Relaxed structures: I41/amd CaCrO4(110) on Cmcm InVO4(011)

2 cells of CaCrO4(110) on 1 of InVO4(011), with [1-1-1] along [100]; the film is strained by +1.7% and −5.0% in the plane and +1.7% along its normal. The learned potential PET-MAD placed the film on the substrate, for up to three pairs of terminations. DFT then relaxed up to 6 Å on each side of the interface, with the rest of the substrate held and the rest of the film rigid, and the same atoms of each slab alone.

The interface (16 Ca, 16 Cr, 14 In, 120 O and 14 V atoms), relaxed in r2SCAN+rVV10:
180
Lattice="5.7511 0 0 0 10.7321 0 0 0 53.76" pbc="T T F"
O 5.748 5.44 7.218
O 0.003 0.245 7.3
O 1.383 2.78 7.391
O 4.359 2.771 7.391
V 5.75 1.93 7.886
In 2.875 3.681 8.489
In 0.002 9.443 8.55
V 5.749 5.78 8.757
O 5.745 7.505 8.938
O 1.517 5.099 9.467
O 4.231 5.096 9.468
O 5.748 1.923 9.565
O 2.875 7.787 10.021
O 1.41 10.138 9.984
O 4.34 10.137 9.983
O 2.875 2.272 10.075
V 2.875 9.35 10.57
In 2.874 5.903 10.995
In 5.75 0.582 11.159
V 2.874 2.469 11.711
O 2.874 4.084 12.087
O 2.877 9.427 12.221
O 1.405 1.71 12.34
O 4.345 1.712 12.34
O 1.481 6.748 12.502
O 4.269 6.746 12.501
O 0.001 9.783 12.649
O 0.001 4.409 12.65
V 0 5.993 13.135
In 0 2.563 13.72
In 2.876 7.929 13.72
V 0 9.865 14.306
O 0 0.725 14.801
O 0 6.094 14.798
O 1.476 9.095 14.91
O 4.275 9.095 14.91
O 1.4 3.44 15.136
O 4.351 3.44 15.136
O 2.876 1.078 15.245
O 2.876 6.441 15.248
V 2.876 2.669 15.74
In 0 4.605 16.326
In 2.876 9.971 16.326
V 2.876 6.541 16.911
O 2.876 2.77 17.404
O 2.876 8.133 17.406
O 1.4 5.771 17.515
O 4.351 5.771 17.515
O 1.476 0.116 17.741
O 4.275 0.116 17.741
O 0 3.117 17.853
O 0 8.486 17.85
V 0 10.078 18.345
In 2.876 1.282 18.931
In 0 6.648 18.931
V 0 3.218 19.516
O 0.004 4.8 20.004
O 5.749 10.201 20.004
O 1.473 2.439 20.143
O 4.272 2.453 20.136
O 1.432 7.51 20.299
O 4.337 7.5 20.316
O 2.868 5.102 20.496
O 2.898 10.525 20.462
V 2.877 6.707 20.945
In 0.003 8.68 21.451
In 2.859 3.298 21.604
V 2.876 10.594 22.116
O 2.875 6.791 22.59
O 2.906 1.434 22.651
O 4.319 9.759 22.748
O 1.382 9.863 22.676
O 0.11 7.124 22.82
O 4.254 4.077 23.097
O 1.49 4.068 23.161
O 0.018 1.729 23.343
V 5.727 3.358 23.787
In 5.701 10.579 24.14
In 2.88 5.344 24.235
V 0.062 7.222 24.481
O 4.365 6.575 25.013
O 1.297 6.316 25.237
O 0.368 8.824 25.153
O 5.6 3.469 25.412
O 5.133 0.667 26.047
O 2.832 4.171 26.154
O 4.438 9.018 27.147
Ca 4.279 2.634 27.22
O 3.133 6.65 27.18
Ca 1.065 7.748 27.399
Cr 5.185 10.384 27.429
Cr 2.636 5.178 27.509
O 0.972 10.062 27.946
O 1.095 5.352 28.067
O 4.367 0.472 28.565
O 3.632 4.544 28.633
O 2.374 2.045 28.894
O 5.628 2.911 29.029
O 5.24 7.376 29.112
O 2.635 8.212 29.206
Cr 1.174 2.466 29.911
Ca 2.541 10.51 29.925
Ca 5.455 5.132 30.012
Cr 3.977 7.822 30.058
O 0.846 1.131 30.819
O 1.529 3.781 30.829
O 4.328 9.182 30.902
O 3.714 6.52 31.009
O 3.716 1.142 31.606
O 4.322 3.795 31.64
O 0.854 6.497 31.616
O 1.422 9.161 31.627
Cr 4.011 2.46 32.539
Ca 2.574 5.144 32.519
Cr 1.136 7.826 32.539
Ca 5.45 10.51 32.519
O 5.319 2.12 33.475
O 2.706 2.798 33.479
O 2.443 7.486 33.475
O 5.582 8.164 33.479
O 1.269 0.112 34.207
O 1.007 4.808 34.213
O 4.145 5.478 34.207
O 3.883 10.174 34.213
Cr 5.449 5.142 35.148
Cr 2.573 10.508 35.148
Ca 1.137 2.461 35.167
Ca 4.013 7.827 35.167
O 2.867 1.051 36.129
O 5.153 3.866 36.126
O 5.742 6.417 36.129
O 2.277 9.232 36.126
O 2.275 3.87 36.749
O 5.15 9.236 36.749
O 5.745 1.052 36.752
O 2.869 6.418 36.752
Ca 4.012 2.461 37.711
Cr 2.573 5.143 37.73
Ca 1.137 7.827 37.711
Cr 5.449 10.509 37.73
O 4.144 0.115 38.67
O 3.881 4.803 38.667
O 1.268 5.481 38.67
O 1.006 10.169 38.667
O 2.445 2.125 39.404
O 5.582 2.795 39.399
O 5.32 7.491 39.404
O 2.707 8.161 39.399
Cr 1.135 2.459 40.34
Cr 4.011 7.825 40.34
Ca 5.451 5.144 40.359
Ca 2.575 10.51 40.359
O 0.844 1.134 41.262
O 1.423 3.782 41.266
O 3.72 6.5 41.262
O 4.299 9.148 41.266
O 3.705 1.132 41.965
O 4.317 3.788 41.965
O 0.83 6.498 41.965
O 1.442 9.154 41.965
Cr 4.012 2.46 42.87
Ca 2.575 5.143 42.924
Cr 1.136 7.826 42.87
Ca 5.45 10.509 42.924
O 5.297 2.072 43.796
O 2.729 2.846 43.799
O 2.421 7.438 43.796
O 5.605 8.212 43.799
O 1.257 0.109 44.693
O 1.022 4.805 44.7
O 4.133 5.475 44.693
O 3.897 10.171 44.7
Ca 1.135 2.455 45.413
Ca 4.011 7.821 45.413
Cr 5.45 5.139 45.64
Cr 2.574 10.505 45.64
O 2.762 1.123 46.525
O 5.258 3.787 46.523
O 5.638 6.489 46.525
O 2.383 9.153 46.523

The strained slab of I41/amd CaCrO4(110) alone (16 Ca, 16 Cr and 64 O atoms), relaxed in r2SCAN+rVV10:
96
Lattice="5.7511 0 0 0 10.7321 0 0 0 33.6" pbc="T T F"
O 5.633 1.124 6.738
O 2.377 3.795 6.742
O 2.758 6.49 6.739
O 5.253 9.161 6.742
Cr 2.57 5.143 7.631
Cr 5.445 10.509 7.63
Ca 4.008 2.461 7.83
Ca 1.133 7.826 7.83
O 4.125 0.121 8.57
O 3.894 4.801 8.566
O 1.25 5.487 8.57
O 1.018 10.167 8.565
O 2.419 2.077 9.445
O 5.599 2.845 9.442
O 5.294 7.443 9.444
O 2.723 8.211 9.442
Ca 5.445 5.143 10.307
Ca 2.57 10.509 10.307
Cr 1.132 2.461 10.374
Cr 4.008 7.827 10.374
O 0.831 1.129 11.276
O 1.431 3.79 11.279
O 3.706 6.495 11.276
O 4.307 9.156 11.279
O 3.719 1.134 11.977
O 4.293 3.786 11.976
O 0.844 6.5 11.977
O 1.418 9.152 11.976
Cr 4.007 2.46 12.9
Ca 2.57 5.144 12.88
Cr 1.132 7.826 12.9
Ca 5.446 10.51 12.88
O 5.315 2.12 13.837
O 2.702 2.799 13.84
O 2.439 7.486 13.837
O 5.578 8.165 13.84
O 1.265 0.113 14.569
O 1.003 4.808 14.574
O 4.141 5.479 14.569
O 3.879 10.174 14.574
Ca 1.133 2.462 15.529
Cr 5.445 5.143 15.509
Ca 4.009 7.828 15.529
Cr 2.569 10.509 15.509
O 2.862 1.052 16.49
O 5.149 3.867 16.488
O 5.738 6.418 16.49
O 2.273 9.233 16.488
O 5.741 1.052 17.113
O 2.271 3.87 17.11
O 2.865 6.418 17.113
O 5.146 9.236 17.11
Ca 4.008 2.461 18.072
Cr 2.569 5.143 18.092
Ca 1.133 7.827 18.072
Cr 5.445 10.509 18.092
O 4.14 0.116 19.032
O 3.877 4.803 19.028
O 1.264 5.482 19.032
O 1.001 10.169 19.028
O 2.441 2.125 19.766
O 5.578 2.796 19.76
O 5.316 7.491 19.766
O 2.703 8.162 19.76
Cr 1.131 2.46 20.701
Ca 5.447 5.145 20.721
Cr 4.007 7.826 20.701
Ca 2.571 10.511 20.721
O 0.84 1.135 21.623
O 1.419 3.782 21.628
O 3.716 6.501 21.623
O 4.295 9.149 21.628
O 3.701 1.132 22.327
O 4.313 3.788 22.327
O 0.826 6.498 22.327
O 1.438 9.154 22.327
Cr 4.008 2.46 23.232
Cr 1.132 7.826 23.232
Ca 2.57 5.143 23.286
Ca 5.446 10.509 23.286
O 5.293 2.072 24.158
O 2.725 2.847 24.161
O 2.417 7.438 24.158
O 5.601 8.213 24.161
O 1.253 0.11 25.054
O 1.018 4.805 25.062
O 4.129 5.476 25.054
O 3.893 10.171 25.062
Ca 1.131 2.455 25.774
Ca 4.007 7.821 25.774
Cr 5.446 5.14 26.001
Cr 2.57 10.506 26.001
O 2.758 1.124 26.887
O 5.254 3.788 26.884
O 5.634 6.49 26.887
O 2.379 9.153 26.884
